Sr2NiI (P21/m)

Sr2NiI was built from Sr2PtI (P21/m; itself a constructed crystal) by replacing Pt by Ni.

How was it computed?
We optimised the atoms and lattice with plane-wave PBEsol in VASP, keeping the symmetry. We then ran the hybrid HSE06 (VASP) on the result. For comparison we relaxed it with the machine-learned potential PET-OMat-S.

Computing times, on virtual CPUs of a shared Intel Xeon server
Method | k-points | One run
PBEsol (VASP) | 6×9×4 | not given
r2SCAN (VASP) | 6×9×4 | not given
HSE06 (VASP) | 6×8×4 | not given
PET-OMat-S | n/a | under 1 s on 1 CPU
PBEsol+DMFT (w2dynamics) | 8×6×4 | 16 min on 8 CPUs
One run is the wall time to compute the 8-atom cell from scratch, at fixed geometry with those k-points, plus any analysis of its bands, orbitals and charges, which differs between methods. HSE06 (VASP) takes its exact exchange from every second k-point along each axis. DMFT's k-points and times are for primitive cells, which can have fewer atoms, and one run covers its bands and all the iterations of its loop.

The properties listed below are for a state with no moment on Ni. The formation energy's elemental references include the I2 molecule. HSE06 tends to make a metal's bands too wide and its moments too large, so a GGA is often nearer to measurement. The density of states is a broadened average over interpolated bands, and can be 20% or more from the value at the Fermi level itself.

What does the calculation predict?
Property | Method and value
Formation energy (eV/atom) | PBEsol gives −0.727, PET-OMat-S gives −0.709
Volume per atom (Å³) | PBEsol gives 31.61, PET-OMat-S gives 33.82
Bulk modulus (GPa) | PET-OMat-S gives 19
Density of states at E_F (states/eV per atom) | PBEsol gives 0.59, HSE06 gives 0.28

It has no band gap in PBEsol, and the states at the Fermi level are mainly Ni d and Sr d. It has none in HSE06 either. Dynamical mean-field theory (PBEsol+DMFT in w2dynamics; U = 8.9 eV and J = 0.93 eV on Ni d; a static U of 3 eV on I p) describes the paramagnet at 600 K. Such results depend on U and J, and some true Mott insulators stay metals. The paramagnet is a Fermi liquid. It has a mass enhancement of 1.0 and no large unscreened d moment.

What is known of its stability?
At 0 K, PET-OMat-S finds no imaginary vibration in a supercell of 64 atoms.

Where are the atoms?
data_Sr2NiI
_symmetry_space_group_name_H-M 'P21/m'
_symmetry_Int_Tables_number 11
_cell_length_a 6.545
_cell_length_b 4.219
_cell_length_c 9.304
_cell_angle_alpha 90
_cell_angle_beta 100.17
_cell_angle_gamma 90
loop_
_atom_site_label
_atom_site_fract_x
_atom_site_fract_y
_atom_site_fract_z
Sr1 0.1929 0.75 0.1355
Sr2 0.6995 0.25 0.2678
I1 0.2333 0.25 0.4298
Ni1 0.5878 0.75 0.025